Relaxed structures from a DFT study of these cases:
- an O vacancy with added N near the interface of amorphous Al2O3 on amorphous InGaZnO4
- an O vacancy near the interface of amorphous Al2O3 on amorphous InGaZnO4

They can include metastable forms and reference structures, such as a clean host or a free molecule. Learned potentials proposed many of the starting structures, and made any amorphous part.

A periodic cell (Al52Ga20In20NO157Zn20, charge +1), relaxed in r2SCAN:
270
Lattice="11 0 0 0 11 0 0 0 25.6374" pbc="T T T"
N 5.502 7.006 0.059
O 0.245 9.918 0.216
Ga 8.132 3.679 0.303
O 7.576 9.437 0.3
In 2.627 3.965 0.518
Zn 6.875 0.216 0.675
Zn 3.552 0.57 0.655
Ga 5.87 5.309 1.147
O 7.923 5.371 1.065
In 3.581 7.495 1.069
O 1.453 7.796 1.108
In 9.434 9.065 1.098
O 5.943 3.26 1.171
In 0.144 6.212 1.295
O 3.896 5.347 1.403
O 3.073 2.211 1.644
Zn 0.075 2.853 1.618
O 9.178 2.914 1.612
O 3.364 9.853 1.562
O 0.382 0.927 1.726
Zn 1.497 9.754 1.819
O 0.911 4.464 2.221
O 5.795 0.317 2.319
O 9.691 7.401 2.478
O 8.828 10.535 2.543
Ga 5.852 2.133 2.584
Zn 8.325 5.74 2.941
O 6.259 5.72 3.013
O 4.369 7.779 3.022
Ga 10.396 0.282 3.144
In 4.322 9.931 3.446
Ga 2.885 2.027 3.452
Zn 8.92 2.868 3.533
O 0.411 9.679 3.468
O 1.102 6.707 3.598
O 7.229 2.057 3.802
O 4.636 2.684 3.891
Zn 4.949 4.719 4.033
Ga 1.342 4.865 4.01
Ga 10.755 7.924 3.956
O 2.899 0.347 4.132
O 9.298 4.609 4.22
Zn 2.936 7.136 4.21
In 7.472 10.952 4.257
O 1.666 3 4.371
In 6.056 7.404 4.393
O 10.119 1.469 4.507
O 6.057 9.467 4.478
O 3.177 5.22 4.606
Zn 1.62 10.134 5.014
O 7.957 6.971 5.079
O 3.009 8.818 5.11
Ga 5.712 2.431 5.548
O 6.175 4.226 5.549
O 8.836 10.119 5.638
Zn 0.138 2.86 5.661
O 10.7 8.081 5.736
O 0.802 4.882 5.881
O 6.643 0.947 6.015
In 8.28 5.034 5.969
O 5.046 6.814 6.145
In 2.762 4.053 6.401
O 4.111 2.331 6.569
In 8.74 8.256 6.684
O 0.902 10.722 6.724
In 9.833 0.51 6.773
Zn 0.303 6.514 6.763
In 3.887 8.294 6.953
Zn 2.742 0.899 7.077
O 9.715 2.617 7.061
O 1.484 2.518 7.179
O 4.171 10.387 7.33
Zn 5.646 5.381 7.383
O 9.436 6.269 7.403
O 1.789 7.637 7.596
In 6.383 10.834 7.736
O 7.429 4.449 7.798
O 7.015 8.812 7.799
Ga 0.851 9.246 7.87
O 3.977 4.511 8.04
O 8.419 0.411 8.371
In 8.046 2.573 8.527
Ga 4.359 2.71 8.54
O 10.136 8.925 8.464
O 6.029 1.901 8.63
In 0.226 3.075 8.784
Zn 8.523 5.541 9.029
O 3.3 1.166 9.089
O 4.193 8.313 9.072
Ga 3.863 10.206 9.238
O 5.92 6.1 9.271
O 1.943 9.743 9.338
O 10.907 1.068 9.357
O 9.441 3.852 9.645
Zn 2.241 7.585 9.584
In 6.302 8.146 9.649
O 5.654 10.419 9.88
Zn 1.605 0.538 10.009
O 1.664 3.917 10.003
Ga 9.972 7.942 10.06
O 8.302 7.099 10.208
Ga 4.671 5.273 10.313
In 9.346 0.196 10.39
O 4.508 3.403 10.384
O 0.462 6.944 10.371
Zn 5.994 1.375 10.551
O 7.926 1.727 10.646
O 3.174 6.379 10.761
Ga 2.843 3.015 11.186
O 9.742 9.37 11.264
O 2.132 1.393 11.618
In 1.188 5.347 11.597
In 9.147 3.036 11.695
O 3.401 9.341 11.777
O 5.407 5.908 12.002
Zn 7.485 6.357 11.95
Ga 4.218 7.491 11.953
O 5.91 8.449 11.959
O 5.166 1.225 12.254
O 10.973 3.655 12.272
Zn 5.04 10.315 12.291
O 8.108 4.648 12.439
O 10.065 1.01 12.461
O 2.793 4.205 12.563
Ga 0.869 1.249 12.917
Ga 9.801 8.933 13.067
O 8.306 7.772 13.227
Ga 2.288 9.119 13.259
Zn 4.343 4.869 13.405
O 0.543 8.279 13.383
O 3.24 7.36 13.481
O 0.549 5.62 13.624
Ga 5.939 2.025 13.67
O 7.803 2.201 13.73
Ga 6.689 8.454 13.77
O 1.496 10.753 13.813
O 5.87 3.829 14.011
O 6.262 10.209 14.041
Al 0.051 3.995 14.069
Al 7.729 4.088 14.065
O 0.794 2.38 14.328
O 9.512 9.99 14.54
Al 0.642 6.997 14.622
In 9.32 1.107 14.743
O 9.411 3.81 14.842
O 7.45 5.598 15.047
O 3.088 9.251 15.068
O 5.72 7.622 15.213
O 4.113 5.703 15.314
Al 3.625 7.522 15.293
O 5.333 1.462 15.366
Al 1.906 10.463 15.549
O 10.205 7.274 15.589
Al 6.193 10.94 15.648
O 1.964 6.78 15.725
O 3.051 3.386 15.766
Al 5.807 5.718 15.816
Al 1.38 2.503 16.046
O 0.668 4.251 15.994
Al 2.446 5.045 16.039
Al 8.649 6.516 16.022
Al 9.818 9.016 16.023
O 7.84 0.326 16.196
O 2.228 0.988 16.274
O 8.174 8.276 16.314
O 0.462 9.696 16.33
Al 4.59 2.779 16.371
O 10.509 1.877 16.499
Al 9.798 3.583 16.659
O 5.725 4.127 16.767
O 5.529 9.77 16.78
Al 6.507 8.236 16.906
O 8.063 2.839 17.223
O 8.939 5.174 17.181
O 3.952 7.673 17.271
O 6.65 6.408 17.36
Al 7.273 4.362 17.593
Al 7.902 1.175 17.744
O 2.733 10.184 17.715
O 2.513 5.202 17.817
Al 4.182 9.32 17.82
O 4.281 1.956 17.891
O 1.537 2.584 18.035
Al 0.989 9.596 18.035
Al 2.631 1.058 18.106
Al 2.718 6.872 18.3
O 10.327 3.532 18.484
O 1.371 7.962 18.531
O 10.182 9.102 18.515
O 6.482 0.572 18.625
Al 10.879 1.796 18.615
Al 1.175 4.302 18.649
O 9.311 0.835 18.748
O 6.751 8.524 18.687
O 0.856 0.201 18.823
O 0.142 5.752 18.903
Al 7.217 6.817 19.12
Al 9.47 5.058 19.2
O 7.477 4.754 19.313
O 8.953 6.846 19.321
Al 10.704 7.453 19.251
Al 5.105 1.547 19.428
O 4.555 9.362 19.619
Al 9.49 10.31 19.618
Al 6.391 9.994 19.751
O 3.332 0.918 19.86
O 3.442 6.742 19.92
O 5.937 6.408 20.302
O 0.449 1.918 20.433
O 5.941 2.853 20.441
O 1.922 4.242 20.353
O 7.999 10.19 20.473
Al 0.981 0.19 20.698
Al 6.191 4.663 20.739
Al 4.844 7.787 20.682
O 5.572 0.378 20.852
O 9.786 4.707 20.933
O 2.112 9.739 20.882
Al 3.772 10.526 20.905
O 0.109 7.482 20.985
Al 2.961 5.504 21.081
O 10.451 10.351 21.055
O 6.213 8.784 21.43
Al 1.29 3 21.471
Al 6.623 1.686 21.749
O 4.41 4.685 21.785
Al 0.064 5.777 21.788
Al 1.653 8.153 21.774
O 3.681 8.083 22.045
Al 7.605 9.632 22.098
O 8.238 2.416 22.235
O 7.203 4.952 22.229
O 1.808 6.28 22.164
Al 8.879 4.229 22.393
O 0.993 0.452 22.514
O 2.693 2.419 22.451
O 0.456 3.975 22.655
O 3.857 10.895 22.733
Al 10.595 10.251 22.847
O 7.082 0.166 22.947
Al 4.128 3.319 22.896
O 9.055 9.092 22.992
O 5.526 2.217 23.081
O 9.816 5.933 23.082
Al 2.459 0.83 23.289
O 0.719 8.834 23.263
Al 5.397 0.043 23.645
Al 6.632 5.716 23.722
Al 9.349 7.471 23.738
Al 4.16 8.16 23.692
Al 8.68 1.715 23.839
O 9.995 0.544 24.148
O 7.622 7.161 24.076
O 5.481 9.285 24.136
O 9.294 3.558 24.213
O 5.092 6.627 24.218
Al 0.08 3.939 24.349
O 4.019 3.433 24.654
O 6.576 4.332 24.764
O 2.821 8.2 24.752
O 2.135 0.511 24.948
Al 5.706 2.68 24.995
Al 6.652 8.303 25.036
Al 1.04 8.447 25.007
O 5.196 0.853 25.227
O 7.523 1.885 25.201
O 0.599 2.567 25.323
O 0.959 5.152 25.282
O 10.271 7.622 25.268
Al 0.423 0.745 25.468

A periodic cell (Al52Ga20In20NO157Zn20, charge -1), relaxed in r2SCAN:
270
Lattice="11 0 0 0 11 0 0 0 25.6374" pbc="T T T"
Ga 8.27 3.618 0.22
N 5.515 6.986 0.228
O 7.552 9.476 0.219
O 0.262 9.891 0.194
In 2.576 3.901 0.411
Zn 6.848 0.223 0.68
Zn 3.55 0.564 0.656
Ga 6.288 5.46 0.977
In 3.619 7.364 1.048
In 9.393 9.092 1.026
O 5.918 3.339 1.124
O 8.222 5.297 1.101
O 1.454 7.772 1.112
In 0.057 6.235 1.296
O 3.029 2.21 1.628
O 9.133 2.704 1.582
Zn 0.046 2.844 1.606
O 3.459 5.29 1.625
O 3.343 9.889 1.605
O 0.385 0.923 1.691
Zn 1.478 9.687 1.811
O 0.554 4.503 2.335
O 5.821 0.384 2.366
Ga 5.851 2.235 2.543
O 9.609 7.493 2.489
O 8.765 10.582 2.452
O 6.257 5.627 2.928
Ga 10.329 0.309 3.056
Zn 8.346 5.805 3.059
O 4.229 7.705 3.083
Zn 4.457 4.816 3.236
Ga 2.862 2.057 3.442
Zn 8.89 2.938 3.474
O 0.367 9.737 3.468
In 4.244 9.878 3.486
O 0.964 6.766 3.656
O 7.18 2.176 3.814
O 4.588 2.828 3.806
Ga 1.22 4.916 4.022
Ga 10.651 8.021 3.965
In 7.304 10.952 4.105
O 2.917 0.408 4.2
Zn 2.769 7.189 4.238
O 9.328 4.593 4.296
O 10.112 1.489 4.447
O 1.635 3.043 4.352
In 5.926 7.242 4.353
O 6.008 9.353 4.409
O 3.088 5.274 4.574
O 7.889 6.91 5.003
Zn 1.56 10.244 5.014
O 2.899 8.874 5.13
Ga 5.729 2.577 5.429
O 8.705 10.097 5.448
O 6.225 4.32 5.627
Zn 0.142 2.95 5.666
O 10.588 8.152 5.76
O 6.479 0.943 5.865
O 0.799 4.937 5.936
In 8.245 4.994 6.014
O 4.998 6.872 6.197
In 9.726 0.577 6.435
In 2.809 4.114 6.356
O 4.151 2.41 6.546
In 8.592 8.26 6.559
O 0.761 10.778 6.705
Zn 0.236 6.578 6.755
In 3.804 8.332 6.944
Zn 2.774 0.994 7.039
O 9.718 2.65 7.006
O 1.512 2.554 7.157
O 4.099 10.446 7.29
Zn 5.639 5.385 7.355
O 9.366 6.353 7.408
O 1.683 7.736 7.621
In 6.314 10.886 7.615
O 7.01 8.879 7.793
O 7.439 4.46 7.901
Ga 0.775 9.358 7.904
O 8.404 0.451 8.101
O 3.967 4.549 8.053
In 8.087 2.576 8.516
Ga 4.404 2.755 8.532
O 6.061 1.899 8.627
O 10.088 9.095 8.651
In 0.269 3.057 8.789
O 4.141 8.387 9.05
O 3.306 1.222 9.114
Zn 8.567 5.537 9.065
O 5.887 6.174 9.242
Ga 3.845 10.285 9.2
O 1.921 9.82 9.349
O 10.924 1.144 9.565
O 9.473 3.809 9.642
Zn 2.236 7.666 9.595
In 6.265 8.192 9.637
O 5.663 10.43 9.794
In 9.339 10.909 9.932
O 1.731 3.9 9.99
Zn 1.624 0.56 10.148
O 8.312 7.09 10.237
Ga 9.977 7.922 10.15
Ga 4.682 5.31 10.306
O 4.568 3.438 10.37
O 0.485 6.948 10.378
Zn 6.095 1.295 10.539
O 8.062 1.492 10.573
O 3.194 6.439 10.755
Ga 2.914 3.007 11.179
O 9.772 9.397 11.311
In 1.261 5.351 11.569
O 2.203 1.412 11.732
In 9.214 2.825 11.689
O 3.381 9.372 11.845
O 5.899 8.507 11.935
O 5.447 5.941 11.991
Zn 7.524 6.269 11.956
Ga 4.234 7.524 11.971
O 5.234 1.244 12.238
O 10.988 3.688 12.157
O 8.166 4.529 12.378
Zn 5.008 10.346 12.371
O 2.876 4.251 12.509
O 10.172 1.133 12.821
Ga 0.999 1.289 13.113
Ga 9.818 8.929 13.1
O 8.314 7.751 13.194
Zn 4.37 4.924 13.432
O 0.575 8.264 13.418
Ga 2.306 9.126 13.35
O 3.295 7.34 13.513
O 0.627 5.588 13.642
Ga 5.944 2.058 13.691
Ga 6.705 8.444 13.745
O 7.803 2.192 13.78
Al 0.044 3.976 13.902
O 5.901 3.865 13.994
Al 7.793 4.062 14.04
O 6.267 10.201 14.036
O 1.556 10.761 13.964
O 1.066 2.622 14.356
Al 0.686 6.962 14.648
O 9.529 9.928 14.59
In 9.322 1.061 14.805
O 9.515 3.828 14.819
O 7.504 5.577 15.011
O 3.143 9.223 15.11
O 5.769 7.609 15.2
Al 3.685 7.503 15.339
O 5.336 1.457 15.377
O 4.172 5.697 15.367
O 10.236 7.215 15.597
Al 6.198 10.928 15.647
O 2.014 6.761 15.739
Al 1.992 10.424 15.715
Al 5.876 5.668 15.822
O 3.109 3.417 15.892
Al 8.667 6.477 16.05
Al 9.87 8.956 16.048
Al 1.443 2.536 16.125
O 7.842 0.272 16.207
Al 2.522 5.073 16.165
O 2.28 1.008 16.327
O 8.224 8.24 16.342
O 10.581 1.869 16.436
O 0.739 4.269 16.39
O 0.498 9.635 16.402
Al 4.618 2.738 16.457
Al 9.883 3.571 16.668
O 5.788 4.077 16.777
O 5.546 9.749 16.759
Al 6.54 8.228 16.906
O 8.113 2.748 17.175
O 8.946 5.11 17.162
O 6.698 6.393 17.337
O 4.02 7.665 17.325
Al 7.342 4.254 17.599
O 2.742 10.136 17.67
Al 7.907 1.11 17.767
O 2.634 5.244 17.936
Al 4.238 9.326 17.866
O 4.306 1.895 17.962
O 1.562 2.54 18.127
Al 1.024 9.535 18.124
Al 2.646 1.023 18.188
O 10.289 3.461 18.521
Al 1.152 4.318 18.514
Al 2.868 6.891 18.461
O 6.5 0.506 18.646
O 1.439 7.897 18.599
O 10.232 9.041 18.581
O 9.342 0.763 18.731
Al 10.897 1.771 18.674
O 6.798 8.514 18.675
O 0.884 0.185 18.837
O 0.096 5.715 18.844
Al 7.231 6.816 19.101
O 7.536 4.643 19.302
Al 9.466 4.994 19.254
O 8.954 6.793 19.349
Al 10.722 7.386 19.273
Al 5.117 1.419 19.499
O 4.594 9.429 19.599
Al 9.484 10.254 19.64
Al 6.377 9.912 19.815
O 3.367 0.795 19.934
O 3.536 6.739 20.102
O 1.819 4.268 20.333
O 6.013 6.321 20.274
O 5.993 2.787 20.396
O 0.412 1.883 20.483
O 8.011 10.128 20.504
Al 0.95 0.174 20.723
Al 6.225 4.58 20.698
O 1.962 9.689 20.77
O 5.699 0.347 20.942
O 9.806 4.654 20.984
O 0.129 7.407 20.999
Al 3.684 10.262 20.975
Al 2.947 5.413 21.084
O 10.414 10.357 21.09
Al 4.98 7.499 21.153
Al 1.259 3.015 21.455
O 6.265 8.744 21.46
O 4.383 4.483 21.608
Al 6.637 1.701 21.717
Al 0.096 5.742 21.836
Al 1.658 8.139 21.761
O 3.612 8.49 21.995
Al 7.642 9.589 22.138
O 8.256 2.346 22.25
O 7.198 4.866 22.212
O 1.882 6.288 22.198
O 2.647 2.411 22.447
Al 8.857 4.191 22.438
O 1.001 0.384 22.539
O 0.514 4.007 22.684
O 3.867 10.963 22.734
Al 4.13 3.253 22.833
O 5.097 6.71 22.909
Al 10.614 10.187 22.865
O 9.09 9.043 23.009
O 7.176 0.125 23.084
O 5.569 2.224 23.079
O 9.825 5.936 23.096
Al 2.457 0.831 23.285
O 0.749 8.799 23.267
Al 6.482 5.811 23.572
Al 4.172 8.069 23.63
Al 5.386 0.01 23.665
Al 8.504 1.409 23.765
Al 9.286 7.426 23.776
O 7.559 7.167 24.096
O 9.975 0.478 24.157
O 9.306 3.619 24.219
O 5.415 9.262 24.172
Al 0.061 3.955 24.352
O 4.028 3.474 24.591
O 2.832 8.022 24.716
O 6.581 4.468 24.758
O 2.138 0.522 24.95
Al 5.725 2.756 24.974
Al 1.069 8.382 24.997
Al 6.543 8.249 25.129
O 5.193 0.881 25.233
O 7.501 1.918 25.161
O 0.604 2.567 25.311
O 0.926 5.142 25.319
O 10.252 7.602 25.281
Al 0.42 0.726 25.451

A periodic cell (Al52Ga20In20NO157Zn20, charge +2, net moment 1 μB), relaxed in r2SCAN:
270
Lattice="11 0 0 0 11 0 0 0 25.6374" pbc="T T T"
Ga 8.332 3.679 0.103
O 0.238 10.026 0.166
In 2.458 3.76 0.33
O 7.412 9.089 0.348
Zn 3.567 0.643 0.679
Zn 6.521 10.723 0.801
N 4.502 5.954 0.92
O 8.069 5.333 1.097
In 3.615 7.903 1.075
O 1.516 7.966 1.123
In 9.393 9.036 1.083
O 5.9 3.199 1.234
Ga 6.214 5.094 1.255
In 0.33 6.297 1.349
O 9.116 2.833 1.533
O 3.525 5.258 1.527
Zn 10.995 2.93 1.559
O 3.356 9.966 1.645
O 0.376 1.002 1.661
O 3.042 2.232 1.667
Zn 1.447 9.976 1.789
O 0.804 4.48 2.267
O 5.65 0.277 2.375
O 9.745 7.413 2.501
O 8.797 10.489 2.513
Ga 5.879 2.069 2.631
Zn 8.463 5.822 3.006
Ga 10.35 0.334 3.055
O 6.351 5.639 3.104
O 4.434 7.852 3.052
Ga 2.896 2.052 3.478
Zn 8.887 2.899 3.457
O 0.397 9.751 3.455
O 1.155 6.739 3.567
In 4.335 9.971 3.614
O 7.257 1.985 3.813
O 4.659 2.666 3.918
Ga 1.324 4.871 4.02
Ga 10.813 7.972 3.951
Zn 4.987 4.71 4.138
O 2.885 0.379 4.195
Zn 2.992 7.135 4.207
O 9.319 4.574 4.25
O 10.077 1.523 4.386
O 1.683 3.015 4.404
In 6.122 7.419 4.39
In 7.606 10.964 4.41
O 6.153 9.485 4.523
O 3.186 5.222 4.6
Zn 1.588 10.132 5.008
O 8.022 6.967 5.067
O 3.017 8.823 5.13
Ga 5.687 2.39 5.597
Zn 0.08 2.773 5.62
O 6.189 4.172 5.615
O 10.759 8.087 5.736
O 8.951 10.167 5.786
O 0.782 4.872 5.871
In 8.295 5.014 5.984
O 6.641 0.934 6.076
O 5.089 6.794 6.122
In 2.718 4.013 6.383
O 4.074 2.29 6.575
In 8.775 8.249 6.698
Zn 0.32 6.496 6.755
O 0.98 10.683 6.766
In 3.928 8.256 6.967
In 9.935 0.427 7.106
Zn 2.735 0.854 7.071
O 9.69 2.547 7.088
O 1.438 2.482 7.16
Zn 5.64 5.345 7.398
O 9.457 6.271 7.406
O 4.192 10.345 7.362
O 1.838 7.573 7.596
O 7.453 4.461 7.82
O 7.023 8.786 7.807
In 6.361 10.809 7.788
Ga 0.91 9.173 7.859
O 3.949 4.486 8.014
O 10.173 8.928 8.442
O 8.344 0.376 8.497
In 8.012 2.57 8.538
Ga 4.315 2.692 8.536
O 5.994 1.904 8.634
In 0.213 3.066 8.764
Zn 8.559 5.54 9.037
O 3.267 1.14 9.081
O 4.207 8.276 9.092
O 10.849 0.998 9.262
O 5.906 6.064 9.282
Ga 3.852 10.169 9.273
O 1.947 9.697 9.357
O 9.454 3.845 9.65
Zn 2.252 7.538 9.591
In 6.313 8.107 9.65
O 5.627 10.416 9.934
Zn 1.562 0.511 9.959
O 1.647 3.888 10.001
Ga 9.98 7.95 10.049
O 8.309 7.095 10.209
Ga 4.668 5.246 10.338
O 4.481 3.378 10.388
O 0.453 6.922 10.351
In 9.29 0.226 10.468
Zn 5.947 1.429 10.564
O 7.878 1.791 10.672
O 3.163 6.34 10.785
Ga 2.819 2.984 11.19
O 9.73 9.366 11.252
O 2.079 1.363 11.577
In 1.175 5.321 11.584
In 9.138 3.072 11.693
O 3.419 9.321 11.766
O 5.398 5.883 12.02
Zn 7.485 6.37 11.963
Ga 4.221 7.473 11.956
O 5.926 8.415 11.967
Zn 5.078 10.301 12.231
O 5.136 1.218 12.27
O 10.993 3.591 12.282
O 10.04 0.998 12.41
O 8.114 4.668 12.467
O 2.765 4.159 12.586
Ga 0.837 1.234 12.891
Ga 9.802 8.937 13.05
O 8.311 7.773 13.249
Ga 2.3 9.122 13.243
O 0.549 8.282 13.346
Zn 4.323 4.841 13.411
O 3.239 7.358 13.482
O 0.493 5.605 13.585
Ga 5.93 2.006 13.677
O 7.794 2.193 13.733
Ga 6.687 8.451 13.78
O 1.485 10.745 13.794
O 5.855 3.814 14.026
O 6.274 10.206 14.048
Al 0.038 3.969 14.072
Al 7.711 4.074 14.075
O 0.673 2.287 14.365
O 9.525 10.025 14.511
Al 0.641 6.989 14.567
In 9.337 1.151 14.758
O 9.395 3.78 14.85
O 7.439 5.584 15.06
O 3.062 9.245 15.076
O 5.724 7.612 15.229
O 4.097 5.692 15.328
Al 3.602 7.514 15.291
O 5.338 1.454 15.382
O 10.207 7.287 15.531
Al 1.865 10.45 15.531
O 1.942 6.764 15.688
Al 6.211 10.938 15.653
O 3.032 3.372 15.773
Al 5.793 5.712 15.821
O 0.658 4.239 15.934
Al 2.411 5.036 16.029
Al 8.668 6.518 15.979
Al 9.813 9.02 15.962
Al 1.365 2.485 16.063
O 7.857 0.345 16.208
O 2.199 0.957 16.288
O 8.187 8.273 16.31
Al 4.587 2.777 16.37
O 0.435 9.691 16.353
O 10.514 1.909 16.588
Al 9.812 3.625 16.67
O 5.724 4.125 16.785
O 5.546 9.765 16.794
Al 6.522 8.226 16.908
O 8.087 2.877 17.241
O 8.979 5.212 17.16
O 3.931 7.675 17.254
O 6.652 6.395 17.38
Al 7.295 4.406 17.58
Al 7.908 1.211 17.747
O 2.393 5.232 17.808
Al 4.181 9.318 17.81
O 2.714 10.153 17.766
O 4.257 1.935 17.88
O 1.549 2.586 18.038
Al 2.614 1.032 18.113
Al 0.968 9.575 18.062
Al 2.73 6.872 18.303
O 10.376 3.62 18.515
O 1.321 7.892 18.525
O 6.484 0.59 18.626
Al 10.882 1.823 18.585
O 10.202 9.117 18.605
O 6.788 8.516 18.693
O 0.837 0.212 18.827
O 9.301 0.896 18.782
Al 1.235 4.261 18.775
Al 7.26 6.812 19.116
O 7.503 4.744 19.32
O 9.009 6.806 19.297
Al 5.073 1.533 19.408
Al 9.468 5.02 19.351
Al 10.707 7.48 19.356
O 0.254 5.678 19.494
O 4.599 9.363 19.613
Al 9.516 10.37 19.632
Al 6.412 10.011 19.715
O 3.352 0.883 19.871
O 3.57 6.715 19.857
O 2.205 4.107 20.311
O 6.022 6.42 20.344
O 0.496 1.97 20.423
O 5.912 2.857 20.407
O 8.01 10.195 20.45
Al 0.979 0.232 20.7
Al 6.184 4.667 20.736
Al 4.904 7.79 20.677
O 5.606 0.359 20.869
O 2.075 9.752 20.853
Al 3.757 10.468 20.92
Al 3.061 5.487 21.024
O 9.616 4.729 21.107
O 0.017 7.644 21.08
O 10.423 10.459 21.097
Al 1.435 2.982 21.459
O 6.264 8.763 21.484
Al 0.129 5.791 21.625
Al 6.581 1.696 21.652
O 4.48 4.692 21.816
Al 1.635 8.189 21.768
O 1.88 6.356 21.961
O 3.712 8.191 21.987
Al 7.681 9.6 22.055
O 8.218 2.265 22.19
O 7.144 4.812 22.265
Al 8.733 3.978 22.387
O 1.032 0.475 22.523
O 2.79 2.393 22.462
O 0.644 4.064 22.53
O 3.869 10.883 22.744
Al 4.199 3.308 22.909
Al 10.637 10.276 22.858
O 7.179 0.11 23.009
O 9.086 9.084 23.02
O 5.547 2.116 23.071
O 10.39 6.057 23.249
Al 2.495 0.84 23.297
O 0.75 8.875 23.29
Al 5.415 0.139 23.629
Al 4.232 8.232 23.631
Al 8.433 1.308 23.722
Al 6.661 5.706 23.71
Al 9.576 7.482 23.744
O 9.971 0.538 24.103
O 9.309 3.877 24.106
Al 0.053 4.425 24.136
O 5.425 6.948 24.111
O 7.867 7.007 24.053
O 5.507 9.403 24.165
O 4.09 3.417 24.666
Al 6.697 8.189 24.659
O 2.901 8.35 24.724
O 6.576 4.399 24.859
O 2.143 0.668 24.971
Al 1.081 8.555 25.034
O 7.545 2.006 25.054
Al 5.784 2.681 25.076
O 0.543 2.766 25.226
O 5.256 0.844 25.28
O 1.104 5.286 25.292
O 10.344 7.695 25.346
Al 0.388 0.883 25.401
